Relaxed structures from a DFT study of these cases:
- (cyclopentadienyl)tris(dimethylamido)hafnium adsorbed on a full inhibitor layer of benzotriazole (bound by benzotriazole + OH* → C6H4N3* + H2O; 2.1 per nm²) on amorphous SiO2 with 4.1 OH per nm²
- the reaction O-H* + HfCp(NMe2)3 → O-Hf(C5H5)(NMe2)2* + HNMe2 (HfCp(NMe2)3 = (cyclopentadienyl)tris(dimethylamido)hafnium) at a full inhibitor layer of benzotriazole (bound by benzotriazole + OH* → C6H4N3* + H2O; 2.1 per nm²) on amorphous SiO2 with 4.1 OH per nm²
- the reaction [C6H4N3]* + HfCp(NMe2)3 → NMe2* + [C6H4N3]Hf(C5H5)(NMe2)2 (HfCp(NMe2)3 = (cyclopentadienyl)tris(dimethylamido)hafnium) at a full inhibitor layer of benzotriazole (bound by benzotriazole + OH* → C6H4N3* + H2O; 2.1 per nm²) on amorphous SiO2 with 4.1 OH per nm²
- (cyclopentadienyl)tris(dimethylamido)hafnium adsorbed on a full inhibitor layer of benzotriazole (bound by benzotriazole + OH* → C6H4N3* + H2O; 2.1 per nm²), less one molecule per cell, on amorphous SiO2 with 4.1 OH per nm²
- the reaction O-H* + HfCp(NMe2)3 → O-Hf(C5H5)(NMe2)2* + HNMe2 (HfCp(NMe2)3 = (cyclopentadienyl)tris(dimethylamido)hafnium) at a full inhibitor layer of benzotriazole (bound by benzotriazole + OH* → C6H4N3* + H2O; 2.1 per nm²), less one molecule per cell, on amorphous SiO2 with 4.1 OH per nm²
- the reaction [C6H4N3]* + HfCp(NMe2)3 → NMe2* + [C6H4N3]Hf(C5H5)(NMe2)2 (HfCp(NMe2)3 = (cyclopentadienyl)tris(dimethylamido)hafnium) at a full inhibitor layer of benzotriazole (bound by benzotriazole + OH* → C6H4N3* + H2O; 2.1 per nm²), less one molecule per cell, on amorphous SiO2 with 4.1 OH per nm²

They can include metastable forms and reference structures, such as a clean host or a free molecule. Learned potentials proposed many of the starting structures, and made any amorphous part.

A slab (C12H18N6O58Si29), relaxed in r2SCAN+rVV10 with the first 34 atoms held:
123
Lattice="12.0481 0 0 -0.1842 12.0409 0 0 0 27.5" pbc="T T F"
H 6.495 8.504 6
H 1.397 2.37 6.221
H 5.891 4.253 6.189
H 11.44 11.547 6.235
O 0.269 11.591 6.618
O 0.771 2.226 6.933
O 8.161 3.645 7.092
H 10.633 4.226 7.212
Si 6.606 3.958 7.436
Si 6.571 8.685 7.449
Si 0.771 0.764 7.654
O 7.192 10.182 7.743
H 2.94 4.14 7.884
Si 9.444 3.98 8.027
O 5.941 2.668 8.148
O 7.549 7.546 8.092
O 5.076 8.57 8.086
O 2.237 0.405 8.21
O 6.488 5.182 8.481
O 9.145 0.083 8.704
O 11.695 0.874 8.784
O 9.067 5.368 8.81
O 3.884 10.753 8.875
O 9.703 2.679 8.951
Si 7.654 6.183 8.968
Si 7.948 10.878 9
Si 3.326 0.06 9.347
Si 10.2 1.178 9.301
Si 4.285 9.267 9.312
O 8.806 9.659 9.647
O 2.968 8.441 9.835
O 6.863 11.426 10.101
O 5.329 9.28 10.562
O 2.308 11.819 10.685
Si 3.01 4.304 9.331
O 3.005 5.898 9.474
O 4.466 1.165 9.656
Si 5.355 2.515 9.661
O 4.38 3.75 9.986
O 1.8 3.607 10.156
O 7.31 6.449 10.523
Si 2.847 7.027 10.588
O 6.518 2.605 10.798
O 10.347 1.112 10.9
Si 9.208 9.482 11.212
O 1.41 6.799 11.31
O 11.719 3.315 11.54
O 10.686 10.025 11.491
O 4.136 7.037 11.587
O 9.013 3.196 11.738
Si 1.29 3.335 11.671
O 9.026 7.963 11.712
Si 7.11 11.476 11.716
Si 10.435 2.404 11.88
Si 7.684 7.089 11.948
Si 4.978 8.4 11.919
Si 7.598 2.426 11.989
Si 2.003 0.301 12.133
O 7.964 0.855 12.061
O 8.175 10.345 12.092
O 1.937 1.934 12.212
O 0.326 11.812 12.363
O 6.417 7.952 12.521
O 1.694 4.585 12.655
Si 1.178 6.134 12.781
Si 11.425 10.601 12.809
O 5.885 11.296 12.759
O 4 9.262 12.871
O 8.035 5.96 13.046
O 2.773 11.644 13.243
O 0.222 9.338 13.349
O 10.68 1.865 13.37
O 11.721 6.141 13.403
O 7.099 2.762 13.495
O 1.95 7.202 13.749
Si 3.366 10.303 13.941
O 10.35 11.262 13.856
Si 10.266 0.717 14.409
Si 1.151 8.496 14.379
Si 5.969 11.268 14.415
Si 8.55 5.889 14.568
O 6.247 0.743 14.945
O 8.794 1.075 14.927
Si 7.376 1.876 14.85
O 9.728 6.945 14.878
O 2.275 9.54 14.868
O 4.543 10.733 14.943
O 9.096 4.446 14.986
Si 11.309 6.541 14.956
O 7.188 10.399 14.987
H 7.127 9.443 15.145
O 0.125 7.836 15.449
H 8.59 3.858 15.589
N 7.115 6.308 15.555
N 11.432 0.949 15.723
N 0.436 0.133 15.846
N 6.218 5.341 15.792
H 11.208 4.506 15.893
N 6.719 7.54 15.866
H 6.743 3.679 16.023
O 11.654 5.358 15.995
O 7.324 2.879 16.118
C 5.158 5.985 16.309
N 11.496 2.108 16.388
C 5.481 7.367 16.377
H 3.652 4.446 16.638
C 1.253 0.802 16.679
C 3.907 5.495 16.721
C 4.574 8.291 16.923
H 2.816 11.568 16.903
C 0.633 2.037 17.022
H 4.819 9.341 16.996
C 2.524 0.46 17.177
C 3.022 6.422 17.213
C 3.359 7.796 17.329
H 2.03 6.104 17.511
H 2.62 8.473 17.737
C 1.263 2.954 17.882
C 3.127 1.373 18.006
H 0.788 3.891 18.143
H 4.111 1.162 18.405
C 2.501 2.599 18.36
H 3.03 3.276 19.02

A slab (C12H18N6O58Si29), relaxed in r2SCAN+rVV10 with the first 34 atoms held:
123
Lattice="12.0481 0 0 -0.1842 12.0409 0 0 0 27.5" pbc="T T F"
H 6.495 8.504 6
H 1.397 2.37 6.221
H 5.891 4.253 6.189
H 11.44 11.547 6.235
O 0.269 11.591 6.618
O 0.771 2.226 6.933
O 8.161 3.645 7.092
H 10.633 4.226 7.212
Si 6.606 3.958 7.436
Si 6.571 8.685 7.449
Si 0.771 0.764 7.654
O 7.192 10.182 7.743
H 2.94 4.14 7.884
Si 9.444 3.98 8.027
O 5.941 2.668 8.148
O 7.549 7.546 8.092
O 5.076 8.57 8.086
O 2.237 0.405 8.21
O 6.488 5.182 8.481
O 9.145 0.083 8.704
O 11.695 0.874 8.784
O 9.067 5.368 8.81
O 3.884 10.753 8.875
O 9.703 2.679 8.951
Si 7.654 6.183 8.968
Si 7.948 10.878 9
Si 3.326 0.06 9.347
Si 10.2 1.178 9.301
Si 4.285 9.267 9.312
O 8.806 9.659 9.647
O 2.968 8.441 9.835
O 6.863 11.426 10.101
O 5.329 9.28 10.562
O 2.308 11.819 10.685
Si 3.007 4.298 9.331
O 2.997 5.894 9.472
O 4.466 1.166 9.654
Si 5.359 2.514 9.666
O 4.377 3.748 9.985
O 1.794 3.604 10.157
O 7.302 6.455 10.519
Si 2.851 7.026 10.582
O 6.512 2.606 10.811
O 10.338 1.109 10.9
Si 9.21 9.482 11.213
O 1.412 6.801 11.309
O 11.709 3.308 11.549
O 10.691 10.008 11.502
O 4.139 7.031 11.581
Si 1.281 3.324 11.67
O 9.02 7.963 11.716
Si 7.107 11.474 11.715
O 9.001 3.187 11.757
Si 10.423 2.395 11.89
Si 7.674 7.094 11.943
Si 4.974 8.4 11.917
Si 7.578 2.428 12.024
Si 2.001 0.293 12.135
O 7.942 0.855 12.08
O 8.188 10.355 12.089
O 1.929 1.928 12.214
O 0.326 11.796 12.353
O 6.412 7.955 12.522
O 1.692 4.577 12.655
O 5.876 11.252 12.74
Si 1.192 6.13 12.774
Si 11.42 10.599 12.819
O 3.979 9.247 12.863
O 8.025 5.955 13.032
O 2.771 11.637 13.246
O 10.683 1.846 13.374
O 11.74 6.125 13.419
O 0.21 9.332 13.374
O 7.076 2.776 13.52
O 1.958 7.194 13.751
Si 3.371 10.297 13.939
O 10.351 11.26 13.871
Si 10.233 0.715 14.419
Si 1.163 8.493 14.38
Si 5.983 11.248 14.398
Si 8.56 5.857 14.539
O 9.014 4.35 14.838
O 6.255 0.718 14.904
O 8.776 1.097 14.937
Si 7.345 1.906 14.901
Si 11.308 6.545 14.95
O 9.728 6.912 14.905
O 2.282 9.533 14.876
O 4.554 10.713 14.936
O 7.2 10.372 14.965
H 7.14 9.413 15.121
H 9.675 4.187 15.527
O 0.146 7.814 15.458
N 7.162 6.313 15.556
N 0.54 0.381 15.682
N 11.387 0.963 15.745
N 6.772 7.557 15.835
N 6.296 5.354 15.881
O 11.434 5.302 15.988
H 6.843 3.701 16.103
H 0.214 4.835 16.127
O 7.132 2.77 16.225
C 5.256 6.007 16.422
C 5.561 7.394 16.411
H 3.271 0.215 16.479
C 1.279 1.096 16.549
N 11.274 2.013 16.56
C 2.632 0.974 16.914
H 3.82 4.458 16.925
C 4.044 5.517 16.935
C 4.666 8.331 16.959
H 4.892 9.387 16.97
C 0.452 2.115 17.105
C 3.174 6.451 17.438
C 3.486 7.837 17.457
C 3.107 1.874 17.837
H 2.22 6.131 17.842
H 2.759 8.524 17.873
H 4.147 1.827 18.137
C 0.954 3.018 18.061
C 2.276 2.874 18.411
H 0.316 3.769 18.512
H 2.707 3.542 19.147

A slab (C23H41HfN9O58Si29), relaxed in r2SCAN+rVV10 with the first 34 atoms held:
161
Lattice="12.0481 0 0 -0.1842 12.0409 0 0 0 30" pbc="T T F"
H 6.495 8.504 6
H 1.397 2.37 6.221
H 5.891 4.253 6.189
H 11.44 11.547 6.235
O 0.269 11.591 6.618
O 0.771 2.226 6.933
O 8.161 3.645 7.092
H 10.633 4.226 7.212
Si 6.606 3.958 7.436
Si 6.571 8.685 7.449
Si 0.771 0.764 7.654
O 7.192 10.182 7.744
H 2.94 4.14 7.884
Si 9.444 3.98 8.027
O 5.941 2.668 8.148
O 7.549 7.546 8.092
O 5.076 8.57 8.086
O 2.237 0.405 8.21
O 6.488 5.182 8.481
O 9.145 0.083 8.704
O 11.695 0.874 8.784
O 9.067 5.368 8.81
O 3.884 10.753 8.875
O 9.703 2.679 8.951
Si 7.654 6.183 8.968
Si 7.948 10.878 9.001
Si 3.326 0.06 9.346
Si 10.2 1.178 9.301
Si 4.285 9.267 9.312
O 8.806 9.659 9.647
O 2.968 8.441 9.835
O 6.863 11.426 10.101
O 5.329 9.28 10.562
O 2.308 11.819 10.685
Si 3.022 4.298 9.329
O 3.043 5.895 9.451
O 4.473 1.16 9.656
Si 5.368 2.507 9.669
O 4.385 3.738 9.993
O 1.8 3.622 10.156
O 7.3 6.447 10.523
Si 2.855 7.018 10.565
O 6.529 2.599 10.813
O 10.342 1.109 10.904
O 1.402 6.772 11.249
Si 9.198 9.464 11.209
O 10.688 9.991 11.452
O 11.733 3.292 11.563
O 4.128 7.033 11.585
Si 1.304 3.327 11.673
O 9.006 7.948 11.727
Si 7.109 11.472 11.714
O 9.026 3.178 11.774
Si 10.448 2.382 11.911
Si 4.961 8.405 11.915
Si 7.599 2.423 12.024
Si 7.651 7.089 11.953
Si 1.997 0.303 12.133
O 7.954 0.848 12.091
O 8.177 10.341 12.085
O 1.972 1.937 12.204
O 0.303 11.838 12.306
O 6.399 7.97 12.517
O 1.717 4.586 12.65
Si 1.171 6.13 12.724
Si 11.411 10.621 12.75
O 5.869 11.269 12.732
O 3.97 9.26 12.855
O 7.937 5.954 13.069
O 0.26 9.398 13.303
O 2.744 11.631 13.257
O 10.707 1.843 13.404
O 11.729 6.124 13.359
O 7.102 2.783 13.524
O 1.947 7.211 13.679
O 10.304 11.251 13.782
Si 3.366 10.297 13.945
Si 1.154 8.508 14.314
Si 10.235 0.69 14.413
Si 5.984 11.256 14.387
Si 8.578 5.859 14.533
O 9.746 6.933 14.801
O 6.269 0.723 14.909
Si 7.353 1.918 14.906
O 9.066 4.364 14.875
Si 11.32 6.517 14.923
O 2.285 9.51 14.874
O 7.205 10.377 14.946
O 4.563 10.706 14.932
O 8.797 1.12 14.966
H 7.152 9.407 14.975
H 3.524 4.051 15.104
N 0.666 0.876 15.413
O 0.119 7.853 15.364
H 9.834 4.347 15.478
H 1.545 5.318 15.53
H 3.702 6.387 15.55
N 11.426 0.697 15.74
N 7.326 6.321 15.727
H 2.173 3.109 15.768
N 6.82 7.552 15.783
O 11.575 5.315 15.928
C 2.887 3.903 15.984
H 3.438 0.747 16.062
O 7.018 2.759 16.222
N 2.157 5.138 16.318
H 7.219 3.702 16.361
C 3.073 6.282 16.441
C 1.323 0.492 16.524
H 2.502 7.2 16.58
C 2.702 0.449 16.799
H 10.814 2.963 16.797
H 3.519 3.6 16.819
N 7.099 5.549 16.79
N 11.181 0.211 16.953
C 6.195 7.591 16.977
H 5.291 9.566 17.091
H 9.118 3.018 17.299
H 3.712 6.144 17.309
H 10.793 8.554 17.4
C 0.362 0.086 17.493
C 6.378 6.332 17.614
C 5.456 8.62 17.589
C 10.148 3.138 17.653
H 10.043 6.99 17.785
Hf 0.259 5.166 17.941
C 3.068 0.005 18.047
H 1.021 8.964 17.993
C 10.763 7.735 18.131
N 10.392 4.437 18.233
N 0.034 7.141 18.309
H 3.936 11.998 18.302
H 10.329 2.311 18.36
H 1.91 2.498 18.35
H 3.4 4.711 18.722
C 0.979 8.148 18.728
H 1.985 7.739 18.821
C 4.951 8.351 18.838
C 0.575 11.696 18.771
C 5.852 6.078 18.893
C 1.654 3.343 18.972
C 1.925 11.665 19.023
H 8.512 4.574 19.15
H 10.389 8.15 19.079
C 2.443 4.507 19.173
C 9.579 4.638 19.405
H 5.994 5.121 19.379
H 4.375 9.112 19.35
C 5.152 7.102 19.484
H -0.156 11.398 19.512
H 0.7 8.601 19.694
C 0.523 3.447 19.814
H 9.755 5.624 19.84
H 11.781 2.716 19.897
H 2.276 11.342 19.995
C 1.781 5.328 20.1
H 9.765 3.882 20.191
C 0.588 4.679 20.49
H 2.117 6.289 20.454
H 4.733 6.955 20.472
H 11.898 5.07 21.174

A slab (C21H34HfN8O58Si29), relaxed in r2SCAN+rVV10 with the first 34 atoms held:
151
Lattice="12.0481 0 0 -0.1842 12.0409 0 0 0 30" pbc="T T F"
H 6.495 8.504 6
H 1.397 2.37 6.221
H 5.891 4.253 6.189
H 11.44 11.547 6.235
O 0.269 11.591 6.618
O 0.771 2.226 6.933
O 8.161 3.645 7.092
H 10.633 4.226 7.212
Si 6.606 3.958 7.436
Si 6.571 8.685 7.449
Si 0.771 0.764 7.654
O 7.192 10.182 7.744
H 2.94 4.14 7.884
Si 9.444 3.98 8.027
O 5.941 2.668 8.148
O 7.549 7.546 8.092
O 5.076 8.57 8.086
O 2.237 0.405 8.21
O 6.488 5.182 8.481
O 9.145 0.083 8.704
O 11.695 0.874 8.784
O 9.067 5.368 8.81
O 3.884 10.753 8.875
O 9.703 2.679 8.951
Si 7.654 6.183 8.968
Si 7.948 10.878 9.001
Si 3.326 0.06 9.346
Si 10.2 1.178 9.301
Si 4.285 9.267 9.312
O 8.806 9.659 9.647
O 2.968 8.441 9.835
O 6.863 11.426 10.101
O 5.329 9.28 10.562
O 2.308 11.819 10.685
Si 3.015 4.297 9.332
O 3.024 5.894 9.469
O 4.473 1.161 9.656
Si 5.367 2.51 9.674
O 4.382 3.741 9.99
O 1.794 3.616 10.154
O 7.271 6.466 10.508
Si 2.86 7.024 10.579
O 6.512 2.602 10.84
O 10.34 1.105 10.9
Si 9.2 9.459 11.209
O 1.425 6.796 11.302
O 10.695 9.967 11.462
O 11.725 3.294 11.563
O 4.14 7.039 11.589
Si 1.298 3.322 11.673
O 8.995 7.943 11.719
Si 7.112 11.469 11.716
O 9.017 3.179 11.768
Si 10.438 2.382 11.901
Si 7.631 7.097 11.937
Si 4.959 8.417 11.922
Si 7.596 2.419 12.043
Si 1.999 0.3 12.133
O 7.954 0.845 12.088
O 8.192 10.347 12.087
O 1.966 1.931 12.194
O 0.309 11.82 12.307
O 6.4 7.989 12.525
O 1.718 4.574 12.652
O 5.881 11.26 12.745
Si 1.201 6.119 12.763
Si 11.438 10.588 12.751
O 3.959 9.264 12.862
O 7.896 5.922 13.014
O 0.303 9.363 13.28
O 2.739 11.633 13.266
O 10.688 1.827 13.384
O 11.736 6.127 13.355
O 7.143 2.751 13.567
O 1.962 7.176 13.757
O 10.362 11.213 13.818
Si 3.365 10.303 13.959
Si 1.17 8.496 14.338
Si 10.292 0.667 14.411
Si 5.996 11.235 14.403
Si 8.544 5.857 14.474
O 9.684 6.98 14.691
O 9.075 4.381 14.827
O 6.314 0.695 14.941
Si 7.422 1.869 14.939
Si 11.256 6.579 14.862
O 2.284 9.516 14.898
O 4.563 10.709 14.941
O 8.849 1.039 14.984
H 7.133 9.36 14.994
O 7.2 10.33 14.955
N 0.714 1.211 15.283
H 9.883 4.385 15.377
O 0.075 7.875 15.365
N 11.552 0.787 15.67
H 3.503 1.518 15.729
N 7.278 6.289 15.66
N 6.831 7.537 15.789
O 11.382 5.386 15.923
C 1.506 0.877 16.318
O 7.212 2.695 16.287
H 2.37 5.273 16.279
H 7.209 3.671 16.355
C 2.89 1.056 16.493
N 6.929 5.448 16.634
N 11.482 0.186 16.858
C 6.128 7.516 16.938
H 9.346 8.157 17.205
H 5.382 9.543 17.199
C 0.704 0.241 17.307
C 2.11 5.375 17.323
H 11.336 2.9 17.38
C 6.191 6.199 17.471
H 9.616 2.561 17.59
H 2.126 7.576 17.625
C 5.449 8.546 17.614
C 3.427 0.595 17.67
H 9.136 6.472 17.729
H 4.491 0.702 17.842
H 11.297 9.383 17.845
Hf 11.708 5.552 17.927
H 1.81 3.258 17.961
C 1.98 6.586 18.032
C 9.527 7.452 18.026
C 10.514 2.922 18.11
C 1.805 4.31 18.208
N 10.95 7.37 18.354
C 1.087 11.835 18.514
N 10.326 4.263 18.638
C 5.589 5.875 18.699
C 11.454 8.686 18.68
C 2.441 12.022 18.67
C 4.885 8.213 18.82
H 10.767 2.194 18.895
H 8.938 7.784 18.893
H 0.472 8.659 18.897
H 8.292 4.014 19.113
H 5.628 4.869 19.096
H 0.48 11.365 19.278
C 1.593 6.274 19.36
C 4.958 6.899 19.358
H 4.355 8.972 19.384
C 1.495 4.868 19.473
C 9.236 4.331 19.58
H 10.933 9.105 19.554
H 2.92 11.691 19.584
H 9.11 5.351 19.949
H 1.396 6.984 20.15
H 4.479 6.702 20.308
H 9.408 3.674 20.446
H 1.213 4.316 20.357

A slab (C12H18N6O58Si29), relaxed in r2SCAN+rVV10 with the first 34 atoms held:
123
Lattice="12.0481 0 0 -0.1842 12.0409 0 0 0 27.5" pbc="T T F"
H 6.495 8.504 6
H 1.397 2.37 6.221
H 5.891 4.253 6.189
H 11.44 11.547 6.235
O 0.269 11.591 6.618
O 0.771 2.226 6.933
O 8.161 3.645 7.092
H 10.633 4.226 7.212
Si 6.606 3.958 7.436
Si 6.571 8.685 7.449
Si 0.771 0.764 7.654
O 7.192 10.182 7.743
H 2.94 4.14 7.884
Si 9.444 3.98 8.027
O 5.941 2.668 8.148
O 7.549 7.546 8.092
O 5.076 8.57 8.086
O 2.237 0.405 8.21
O 6.488 5.182 8.481
O 9.145 0.083 8.704
O 11.695 0.874 8.784
O 9.067 5.368 8.81
O 3.884 10.753 8.875
O 9.703 2.679 8.951
Si 7.654 6.183 8.968
Si 7.948 10.878 9
Si 3.326 0.06 9.347
Si 10.2 1.178 9.301
Si 4.285 9.267 9.312
O 8.806 9.659 9.647
O 2.968 8.441 9.835
O 6.863 11.426 10.101
O 5.329 9.28 10.562
O 2.308 11.819 10.685
Si 3.005 4.297 9.33
O 3.002 5.892 9.461
O 4.468 1.165 9.655
Si 5.356 2.515 9.671
O 4.379 3.75 9.984
O 1.796 3.592 10.151
O 7.311 6.454 10.524
Si 2.85 7.021 10.576
O 10.326 1.1 10.899
O 6.483 2.602 10.857
Si 9.226 9.487 11.211
O 1.411 6.792 11.289
O 11.716 3.287 11.549
O 10.703 10.019 11.512
O 4.144 7.024 11.57
O 8.989 3.193 11.726
Si 1.291 3.318 11.671
O 9.028 7.969 11.707
Si 7.105 11.455 11.713
Si 10.415 2.395 11.872
Si 7.668 7.125 11.941
Si 4.96 8.402 11.912
Si 7.586 2.408 12.031
Si 2.007 0.288 12.142
O 7.926 0.839 12.097
O 8.201 10.357 12.087
O 1.943 1.922 12.214
O 0.327 11.81 12.391
O 6.407 7.99 12.508
O 1.702 4.575 12.638
O 5.871 11.218 12.725
Si 1.184 6.125 12.758
O 3.948 9.242 12.842
Si 11.423 10.599 12.843
O 7.988 6.027 13.075
O 2.768 11.625 13.258
O 10.577 1.871 13.368
O 11.727 6.125 13.371
O 0.214 9.339 13.399
O 7.232 2.763 13.591
O 1.956 7.191 13.725
Si 3.361 10.276 13.945
O 10.347 11.27 13.883
H 8.69 3.784 14.138
Si 10.28 0.727 14.448
Si 1.156 8.467 14.394
Si 5.994 11.186 14.379
Si 8.584 5.894 14.559
O 9.073 4.383 14.798
O 6.296 0.66 14.879
O 9.789 6.878 14.94
O 2.289 9.501 14.89
O 7.201 10.294 14.936
O 4.57 10.66 14.925
Si 7.386 1.828 14.972
Si 11.367 6.458 14.953
O 8.835 1.06 15.051
H 7.105 9.331 15.055
O 0.159 7.765 15.46
N 11.597 1.028 15.607
H 11.516 4.316 15.736
N 7.266 6.298 15.69
N 6.697 7.502 15.744
N 0.004 2.281 15.781
N 0.396 0.048 15.938
O 11.744 5.242 15.926
C 1.245 2.103 16.264
O 7.1 2.675 16.283
C 1.484 0.702 16.376
H 7.104 3.656 16.351
H 2.085 4.102 16.442
C 2.26 3.039 16.545
N 6.78 5.392 16.539
C 5.754 7.374 16.701
C 2.723 0.205 16.816
H 4.758 9.302 16.803
C 3.479 2.524 16.909
H 2.707 11.181 16.912
C 3.705 1.129 17.059
H 4.315 3.191 17.072
C 5.815 6.047 17.206
C 4.816 8.297 17.196
H 4.696 0.802 17.349
C 4.965 5.616 18.239
C 3.973 7.847 18.181
H 5.038 4.618 18.648
H 3.223 8.516 18.585
C 4.05 6.528 18.701
H 3.365 6.24 19.488

A slab (C23H41HfN9O58Si29), relaxed in r2SCAN+rVV10 with the first 34 atoms held:
161
Lattice="12.0481 0 0 -0.1842 12.0409 0 0 0 30" pbc="T T F"
H 6.495 8.504 6
H 1.397 2.37 6.221
H 5.891 4.253 6.189
H 11.44 11.547 6.236
O 0.269 11.591 6.618
O 0.771 2.226 6.933
O 8.161 3.645 7.092
H 10.633 4.226 7.212
Si 6.606 3.958 7.436
Si 6.571 8.685 7.449
Si 0.771 0.764 7.654
O 7.192 10.182 7.744
H 2.94 4.14 7.884
Si 9.444 3.98 8.027
O 5.941 2.668 8.148
O 7.549 7.546 8.092
O 5.076 8.57 8.086
O 2.237 0.405 8.21
O 6.488 5.182 8.481
O 9.145 0.083 8.704
O 11.695 0.874 8.784
O 9.067 5.368 8.81
O 3.884 10.753 8.875
O 9.703 2.679 8.951
Si 7.654 6.183 8.968
Si 7.948 10.878 9.001
Si 3.326 0.06 9.346
Si 10.2 1.178 9.301
Si 4.285 9.267 9.312
O 8.806 9.659 9.647
O 2.968 8.441 9.835
O 6.863 11.426 10.101
O 5.329 9.28 10.562
O 2.308 11.819 10.685
Si 3.001 4.299 9.339
O 2.981 5.893 9.492
O 4.474 1.165 9.666
Si 5.368 2.518 9.673
O 4.375 3.745 9.988
O 1.788 3.605 10.169
O 7.287 6.477 10.509
Si 2.841 7.03 10.602
O 6.541 2.644 10.815
O 10.32 1.081 10.906
Si 9.237 9.479 11.198
O 1.418 6.803 11.356
O 10.736 9.988 11.414
O 11.732 3.229 11.604
O 4.142 7.036 11.587
Si 1.301 3.318 11.69
O 9.023 7.965 11.706
Si 7.115 11.442 11.713
O 9.056 3.126 11.928
Si 7.653 7.132 11.928
Si 4.959 8.415 11.918
Si 10.477 2.284 11.986
Si 7.58 2.406 12.047
Si 2.025 0.309 12.132
O 7.904 0.838 12.065
O 8.238 10.368 12.084
O 2.002 1.942 12.228
O 0.337 11.843 12.316
O 6.408 8.008 12.515
O 1.694 4.574 12.675
Si 11.476 10.583 12.723
O 5.899 11.179 12.746
Si 1.184 6.125 12.825
O 3.938 9.257 12.842
O 7.945 5.984 13.017
O 0.38 9.355 13.18
O 2.775 11.654 13.263
O 10.784 1.724 13.456
O 11.738 6.116 13.472
O 7.071 2.742 13.554
O 1.961 7.179 13.807
O 10.423 11.163 13.809
H 9.078 3.871 13.935
Si 3.364 10.298 13.943
Si 1.168 8.524 14.328
Si 6.003 11.165 14.402
Si 10.309 0.577 14.527
Si 8.559 5.901 14.498
O 9.115 4.411 14.737
O 8.77 0.977 14.8
H 1.977 3.183 14.84
O 9.674 7.013 14.805
O 6.258 0.642 14.902
H 4.013 1.761 14.906
Si 7.377 1.8 14.889
O 2.272 9.554 14.889
O 4.565 10.659 14.938
Si 11.261 6.638 14.976
O 7.195 10.269 14.986
H 7.092 9.31 15.116
H 0.679 11.817 15.203
O 0.035 8.006 15.352
N 7.21 6.217 15.625
C 3.451 1.952 15.812
C 2.325 2.738 15.763
N 6.648 7.421 15.762
N 11.133 0.578 16
C 0.121 11.841 16.141
O 7.278 2.623 16.25
H 7.057 3.589 16.226
N 6.539 5.208 16.178
O 11.41 5.629 16.17
H -0.081 10.805 16.45
H 11.893 4.788 16.475
C 5.522 7.175 16.466
C 5.457 5.78 16.729
H 4.533 9.099 16.705
H 0.963 0.258 16.885
C 4.501 8.038 16.906
H 4.812 0.772 16.986
C 3.913 1.372 17.022
C 1.647 2.938 16.976
H 9.604 1.473 17.129
H 9.627 4.063 17.118
C 10.476 0.836 17.269
N 0.532 3.64 17.257
C 4.383 5.203 17.427
H 4.345 4.137 17.616
C 3.448 7.455 17.569
C 3.387 6.059 17.826
H 9.964 11.945 17.754
H 2.625 8.079 17.899
H 11.165 1.34 17.954
C 9.334 4.386 18.105
C 3.259 1.564 18.217
C 2.104 2.364 18.189
H 10.279 6.392 18.244
H 2.523 5.662 18.347
N 0.34 3.503 18.568
C 9.674 5.626 18.706
H 8.127 2.683 18.838
C 8.547 3.661 19.02
H 3.614 1.123 19.14
N 1.256 2.744 19.17
H 0.268 6.326 19.76
C 9.097 5.663 19.997
Hf 10.838 3.935 20.083
C 8.412 4.437 20.198
H 9.172 6.473 20.707
C 0.391 6.287 20.85
H 9.447 0.384 20.913
H 8.369 1.786 20.897
H 1.47 6.346 21.048
N 10.409 2.249 21.099
H 7.874 4.155 21.091
H 11.862 0.72 21.323
C 9.277 1.383 21.339
H -0.08 7.189 21.27
N 11.873 5.069 21.396
H 0.424 2.349 21.584
C 11.604 1.703 21.74
H 9.106 1.25 22.416
H 11.449 1.589 22.821
C -0.037 5.004 22.832
H 1.02 4.999 23.134
H 11.541 4.101 23.222
H 11.539 5.87 23.32
